Relaxed surfaces of MgZr3N4 (P63/mmc)

Miller indices refer to the conventional cell with roughly a = 3.2 Å, c = 21.2 Å. A slab's termination, or an adsorbate's site, needn't be the most stable one. Unless it was free, the lattice is the bulk crystal's, which may come from another functional.

A (10-10) slab (8 Mg, 32 N and 24 Zr atoms), relaxed in r2SCAN:
64
Lattice="3.2146 0 0 0 21.0231 0 0 0 30.7756" pbc="T T F"
Zr 0 5.256 7.812
N 1.607 3.831 8.515
N 1.607 6.68 8.515
Zr 0 2.636 9.519
Zr 0 7.875 9.519
N 1.607 1.376 10.395
Zr 1.607 5.256 10.414
N 1.607 9.135 10.395
Mg 0 0.04 11.336
N 0 3.825 11.295
N 0 6.687 11.295
Mg 0 10.472 11.336
N 1.607 11.801 12.144
N 1.607 19.734 12.144
Zr 1.607 2.547 12.255
Zr 1.607 7.965 12.255
Zr 0 12.928 13.02
Zr 0 18.607 13.02
N 0 1.348 13.17
Zr 0 5.256 13.198
N 0 9.164 13.17
N 1.607 14.305 13.87
N 1.607 17.23 13.87
Mg 1.607 0.03 14.033
Mg 1.607 10.481 14.033
N 1.607 3.858 14.116
N 1.607 6.653 14.116
Zr 0 15.767 14.7
N 0 11.841 14.843
N 0 19.694 14.843
Zr 0 2.617 15.018
Zr 0 7.895 15.018
Zr 1.607 13.128 15.758
Zr 1.607 18.406 15.758
N 1.607 1.329 15.933
N 1.607 9.182 15.933
Zr 1.607 5.256 16.076
Mg 0 10.542 16.742
N 0 14.37 16.66
N 0 17.165 16.66
Mg 0 20.993 16.742
N 0 3.793 16.906
N 0 6.718 16.906
N 1.607 11.859 17.605
Zr 1.607 15.767 17.577
N 1.607 19.675 17.605
Zr 1.607 2.416 17.755
Zr 1.607 8.095 17.755
Zr 0 13.058 18.521
Zr 0 18.476 18.521
N 0 1.289 18.631
N 0 9.222 18.631
Mg 1.607 10.551 19.439
Mg 1.607 20.983 19.439
N 1.607 14.336 19.481
N 1.607 17.198 19.481
N 0 11.888 20.38
Zr 0 15.767 20.361
N 0 19.647 20.38
Zr 1.607 13.148 21.257
Zr 1.607 18.387 21.257
N 0 14.343 22.261
N 0 17.192 22.261
Zr 1.607 15.767 22.964

A (10-16) slab (10 Mg, 40 N and 30 Zr atoms), relaxed in r2SCAN:
80
Lattice="3.2146 0 0 0 26.851 0 0 0 29.3211" pbc="T T F"
N 1.607 10.261 8.36
Zr 0 9.156 9.072
N 0 6.988 9.841
Zr 1.607 11.672 9.94
N 0 13.396 10.078
Zr 1.607 15.023 10.217
N 0 16.489 10.193
N 1.607 26.552 10.17
Mg 1.607 18.054 10.329
N 0 19.82 10.355
N 0 22.933 10.373
Mg 0 4.81 10.525
Zr 1.607 21.323 10.453
Zr 1.607 24.549 10.666
N 1.607 9.41 10.762
Zr 1.607 7.32 11.164
Zr 0 0.404 11.284
N 1.607 5.169 11.954
N 0 25.169 12.147
Zr 0 10.013 12.209
N 1.607 11.712 12.276
N 1.607 14.811 12.312
Zr 0 13.237 12.353
Mg 0 16.429 12.472
N 1.607 18.045 12.543
Zr 0 19.567 12.572
N 1.607 21.187 12.561
Mg 1.607 3 12.663
N 0 7.764 12.823
Zr 0 22.882 12.779
N 1.607 0.844 12.999
Zr 0 5.63 13.471
Zr 1.607 25.655 13.659
N 0 3.464 14.121
Zr 1.607 8.314 14.414
N 1.607 23.426 14.362
N 0 10 14.546
Zr 1.607 11.554 14.54
N 0 13.135 14.575
Mg 0 1.303 14.661
Mg 1.607 14.728 14.661
N 0 16.322 14.746
Zr 1.607 17.903 14.781
N 0 19.456 14.775
Zr 1.607 21.143 14.907
N 1.607 6.031 14.959
N 0 25.992 15.2
Zr 1.607 3.801 15.662
Zr 0 23.826 15.85
N 1.607 1.761 16.322
Zr 0 6.574 16.542
N 0 21.693 16.498
Zr 0 9.89 16.749
Mg 1.607 26.456 16.658
N 1.607 8.269 16.76
N 1.607 11.411 16.778
Mg 0 13.027 16.849
N 1.607 14.646 17.009
Zr 0 16.219 16.968
N 1.607 17.744 17.045
Zr 0 19.443 17.112
N 0 4.287 17.174
N 1.607 24.288 17.367
Zr 0 2.201 18.037
Zr 1.607 22.136 18.157
N 1.607 20.047 18.559
Zr 1.607 4.907 18.655
Mg 0 24.647 18.796
N 0 6.524 18.948
Zr 1.607 8.133 18.868
N 0 9.637 18.966
Mg 1.607 11.402 18.992
N 0 12.968 19.128
Zr 1.607 14.433 19.104
N 1.607 2.905 19.151
N 0 16.06 19.243
Zr 1.607 17.785 19.381
N 0 22.469 19.48
Zr 0 20.3 20.249
N 1.607 19.196 20.961

A (0001) slab (4 Mg, 16 N and 12 Zr atoms), relaxed in r2SCAN:
32
Lattice="3.2146 0 0 0 5.5679 0 0 0 36.0231" pbc="T T F"
Mg 0 5.436 7.728
N 1.607 0.831 8.78
N 0 3.778 8.975
Zr 0 1.906 9.876
Zr 1.607 4.615 10.131
N 1.607 2.746 11.319
N 0 0.036 11.369
Zr 1.607 0.931 12.749
Zr 0 3.699 12.769
N 1.607 2.781 14.171
N 0 5.565 14.176
Zr 0 1.854 15.443
Zr 1.607 4.638 15.447
N 1.607 0.926 16.674
N 0 3.709 16.676
Mg 0 0.001 18.011
Mg 1.607 2.783 18.012
N 0 1.858 19.349
N 1.607 4.643 19.347
Zr 1.607 0.93 20.58
Zr 0 3.714 20.576
N 1.607 2.787 21.847
N 0 0.003 21.852
Zr 0 1.853 23.274
Zr 1.607 4.653 23.254
N 0 0.037 24.704
N 1.607 2.748 24.654
Zr 0 3.737 25.892
Zr 1.607 0.878 26.147
N 1.607 4.574 27.048
N 0 1.952 27.243
Mg 1.607 2.915 28.295

A (10-12) slab (8 Mg, 32 N and 24 Zr atoms), relaxed in r2SCAN:
64
Lattice="3.2146 0 0 0 21.7479 0 0 0 30.4171" pbc="T T F"
N 0 6.169 7.925
Zr 1.607 7.208 8.812
Zr 0 4.507 9.12
N 1.607 2.948 9.471
N 0 8.243 10.038
Zr 0 1.535 10.211
N 1.607 5.652 10.284
N 1.607 0.13 10.703
Mg 1.607 9.307 11.23
Mg 0 20.308 11.308
Zr 0 6.691 11.569
Zr 1.607 3.845 11.747
N 1.607 18.832 11.741
N 0 2.245 12.215
Zr 0 17.493 12.304
N 0 10.42 12.352
N 1.607 7.601 12.714
N 1.607 15.934 12.765
Zr 1.607 0.792 12.852
N 0 4.963 13.015
Zr 1.607 11.39 13.345
Zr 0 14.387 13.381
N 0 21.12 13.396
Mg 0 8.712 13.881
Mg 1.607 19.619 13.887
Zr 1.607 5.933 14.299
N 0 18.101 14.335
Zr 0 3.154 14.438
N 0 12.497 14.68
Zr 1.607 16.635 14.911
N 1.607 1.548 14.954
N 1.607 9.825 15.002
N 0 6.934 15.415
Zr 0 0.124 15.506
N 0 15.211 15.463
N 1.607 4.262 15.737
Zr 1.607 13.604 15.98
Zr 0 10.825 16.118
N 1.607 20.406 16.082
Mg 1.607 8.047 16.536
Mg 0 18.888 16.531
Zr 1.607 2.372 17.036
N 1.607 17.387 17.021
Zr 0 5.369 17.072
N 1.607 11.796 17.402
Zr 0 15.966 17.565
N 0 0.825 17.652
N 0 9.157 17.703
N 1.607 6.339 18.065
Zr 1.607 21.014 18.113
N 1.607 14.514 18.202
Zr 0 12.914 18.67
N 0 19.675 18.676
Zr 1.607 10.068 18.848
Mg 1.607 18.198 19.109
Mg 0 7.452 19.187
N 0 16.629 19.714
N 0 11.107 20.134
Zr 1.607 15.224 20.206
N 1.607 8.516 20.379
N 0 13.811 20.946
Zr 1.607 12.252 21.297
Zr 0 9.551 21.605
N 1.607 10.59 22.492

A (10-11) slab (8 Mg, 32 N and 24 Zr atoms), relaxed in r2SCAN with the first 42 atoms held:
64
Lattice="3.2146 0 0 1.6073 21.2066 0 0 0 30.9119" pbc="T T F"
Zr 1.607 1.689 11.746
Mg 3.215 9.69 11.87
Zr 1.607 17.69 11.993
N 3.215 0.351 12.505
Zr 1.607 7.026 12.453
N 3.215 16.313 12.747
Zr 3.215 4.236 13.02
N 1.607 10.893 12.965
Mg 3.215 20.11 13.25
N 3.215 8.121 13.534
Zr 1.607 14.778 13.48
N 1.607 2.701 13.753
Zr 3.215 11.988 14.046
N 1.607 18.663 13.994
N 1.607 5.527 14.127
Zr 3.215 1.324 14.506
Mg 1.607 9.324 14.63
Zr 3.215 17.325 14.753
N 1.607 13.121 15.132
Zr 3.215 6.661 15.213
N 3.215 21.192 15.265
N 1.607 15.947 15.507
N 3.215 10.528 15.725
Zr 1.607 3.87 15.779
Mg 1.607 19.745 16.009
Zr 3.215 14.413 16.239
N 1.607 7.755 16.294
N 3.215 2.335 16.512
Zr 1.607 11.622 16.806
N 3.215 18.298 16.754
N 3.215 5.161 16.887
Zr 1.607 0.958 17.266
Mg 3.215 8.959 17.389
Zr 1.607 16.959 17.513
N 3.215 12.756 17.892
Zr 1.607 6.295 17.973
N 1.607 20.826 18.025
N 3.215 15.582 18.266
N 1.607 10.162 18.485
Mg 3.215 19.379 18.769
Zr 1.607 14.047 18.999
N 3.215 7.39 19.054
Zr 3.215 4.906 7.699
N 1.607 3.399 8.212
N 1.607 6.235 8.575
Zr 3.215 2.066 9.053
Zr 3.215 7.307 9.726
N 1.607 0.725 9.773
Zr 1.607 4.581 10.267
Mg 1.607 20.41 10.617
N 1.607 8.435 10.752
N 3.215 3.049 10.954
N 3.215 5.898 11.331
N 3.215 18.978 11.259
N 1.607 17.885 19.549
Zr 3.215 11.203 19.551
Mg 1.607 8.583 20.05
Zr 3.215 16.513 20.206
N 1.607 12.407 20.665
N 1.607 15.209 21.122
N 3.215 9.838 21.207
Zr 3.215 13.685 21.674
Zr 1.607 11.021 22.31
N 3.215 12.158 23.059

A (10-15) slab (10 Mg, 40 N and 30 Zr atoms), relaxed in r2SCAN with the first 35 atoms held:
80
Lattice="3.2146 0 0 1.6073 25.2136 0 0 0 28.2251" pbc="T T F"
N 1.607 15.902 11.827
Mg 3.215 17.529 11.791
N 1.607 19.156 11.756
Zr 3.215 14.367 11.923
Zr 3.215 11.098 11.985
N 1.607 12.798 11.998
N 1.607 6.293 12.142
Zr 3.215 1.504 12.31
N 3.215 8.885 12.745
Mg 1.607 4.154 12.952
N 1.607 24.637 13.158
Zr 3.215 6.804 13.594
N 1.607 2.014 13.761
N 3.215 20.723 13.906
Zr 1.607 22.424 13.919
Zr 1.607 19.155 13.981
N 3.215 14.365 14.148
Mg 1.607 15.992 14.113
N 3.215 17.619 14.077
Zr 1.607 12.83 14.245
Zr 1.607 9.561 14.306
N 3.215 11.261 14.319
N 3.215 4.756 14.464
Zr 3.215 25.18 14.631
N 1.607 7.348 15.067
Mg 3.215 2.617 15.273
N 3.215 23.1 15.48
Zr 1.607 5.267 15.915
N 3.215 0.478 16.083
N 1.607 19.186 16.227
Zr 3.215 20.887 16.24
Zr 3.215 17.618 16.302
Mg 3.215 14.455 16.434
N 1.607 16.082 16.398
N 1.607 12.828 16.47
N 1.607 8.966 7.708
Mg 1.607 7.117 8.529
N 3.215 2.144 8.718
Zr 3.215 9.7 8.652
N 3.215 23.807 9.207
Zr 3.215 0.21 9.365
Zr 1.607 22.217 9.427
N 3.215 20.725 9.451
N 3.215 17.417 9.554
Mg 1.607 18.979 9.56
N 3.215 14.332 9.663
Zr 1.607 15.949 9.688
Zr 1.607 2.945 9.787
Zr 1.607 12.649 9.77
N 3.215 7.726 9.885
N 1.607 10.477 10.418
N 1.607 0.932 10.808
Mg 3.215 5.669 10.796
Zr 1.607 8.431 11.227
N 3.215 3.52 11.411
N 1.607 22.266 11.55
Zr 3.215 23.951 11.62
Zr 3.215 20.672 11.693
Zr 3.215 11.322 16.541
Zr 3.215 8.042 16.606
N 1.607 9.726 16.669
N 1.607 3.263 16.792
Zr 1.607 23.663 17.099
N 3.215 5.855 17.417
Mg 1.607 1.118 17.493
N 1.607 21.575 17.63
Zr 3.215 3.855 18.421
N 3.215 23.954 18.406
Zr 1.607 16.018 18.543
N 3.215 17.625 18.562
Zr 1.607 19.366 18.591
Mg 1.607 12.986 18.67
N 3.215 14.563 18.675
Zr 1.607 9.762 18.798
N 3.215 11.27 18.774
Zr 1.607 6.571 18.863
N 3.215 8.191 19.027
Zr 3.215 21.946 19.288
N 1.607 4.635 19.504
N 1.607 20.845 20.061

A (10-18) slab (12 Mg, 48 N and 36 Zr atoms), relaxed in r2SCAN:
96
Lattice="3.2146 0 0 0 30.6265 0 0 0 28.9805" pbc="T T F"
N 0 22.5 8.051
Zr 1.607 23.769 8.304
N 0 25.451 8.529
N 1.607 8.838 8.679
N 1.607 28.947 8.916
Zr 1.607 26.885 9.068
Zr 0 7.639 9.23
Mg 0 18.563 9.619
N 0 5.434 9.697
N 1.607 20.024 9.838
Zr 0 21.557 9.886
Mg 0 3.193 10.053
Zr 0 29.436 10.132
Zr 1.607 10.006 10.43
N 1.607 23.204 10.368
N 0 27.269 10.651
N 0 11.672 10.802
N 1.607 7.691 10.946
Zr 0 24.885 10.88
Zr 1.607 5.566 11.068
Zr 1.607 13.268 11.129
N 0 14.701 11.289
N 1.607 3.351 11.52
Mg 1.607 16.261 11.546
N 0 17.982 11.739
Mg 1.607 1.136 11.907
N 1.607 29.599 11.894
Zr 1.607 19.589 12.027
N 0 21.141 12.224
Zr 1.607 27.46 12.225
Zr 0 8.074 12.471
N 1.607 25.146 12.502
Zr 1.607 22.785 12.663
N 0 5.785 12.757
N 1.607 9.732 12.78
Zr 0 11.231 13.039
Zr 0 3.592 13.105
N 1.607 12.801 13.192
N 0 1.374 13.386
Mg 0 14.415 13.499
Mg 0 29.758 13.542
N 1.607 15.996 13.78
N 0 27.529 13.765
Zr 0 17.568 13.947
Zr 0 25.334 14.016
N 1.607 19.095 14.192
N 0 23.07 14.345
Zr 1.607 6.094 14.426
N 1.607 3.768 14.635
Zr 0 20.744 14.555
N 0 7.743 14.788
Zr 1.607 1.503 14.964
Zr 1.607 9.269 15.034
N 0 10.842 15.201
N 1.607 29.935 15.216
Mg 1.607 27.706 15.438
Mg 1.607 12.422 15.481
N 1.607 25.463 15.594
N 0 14.037 15.788
Zr 1.607 15.606 15.942
Zr 1.607 23.246 15.875
N 0 17.106 16.201
N 1.607 21.052 16.224
Zr 0 4.052 16.317
N 0 1.691 16.478
Zr 1.607 18.764 16.51
N 1.607 5.697 16.756
Zr 0 30.004 16.755
Zr 0 7.248 16.953
Mg 0 25.701 17.073
N 0 27.865 17.087
N 1.607 8.856 17.242
Mg 0 10.576 17.435
N 0 23.487 17.46
N 1.607 12.136 17.692
Zr 0 13.569 17.851
Zr 0 21.271 17.912
N 0 19.147 18.034
Zr 1.607 1.952 18.1
N 1.607 15.165 18.179
N 1.607 30.195 18.33
N 0 3.633 18.613
Zr 0 16.832 18.55
Zr 1.607 28.028 18.848
Mg 1.607 23.644 18.928
Zr 1.607 5.28 19.095
N 0 6.814 19.142
N 1.607 21.403 19.283
Mg 1.607 8.274 19.361
Zr 1.607 19.199 19.751
Zr 0 30.579 19.913
N 0 28.517 20.064
N 0 18 20.302
N 1.607 1.387 20.451
Zr 0 3.068 20.677
N 1.607 4.337 20.93
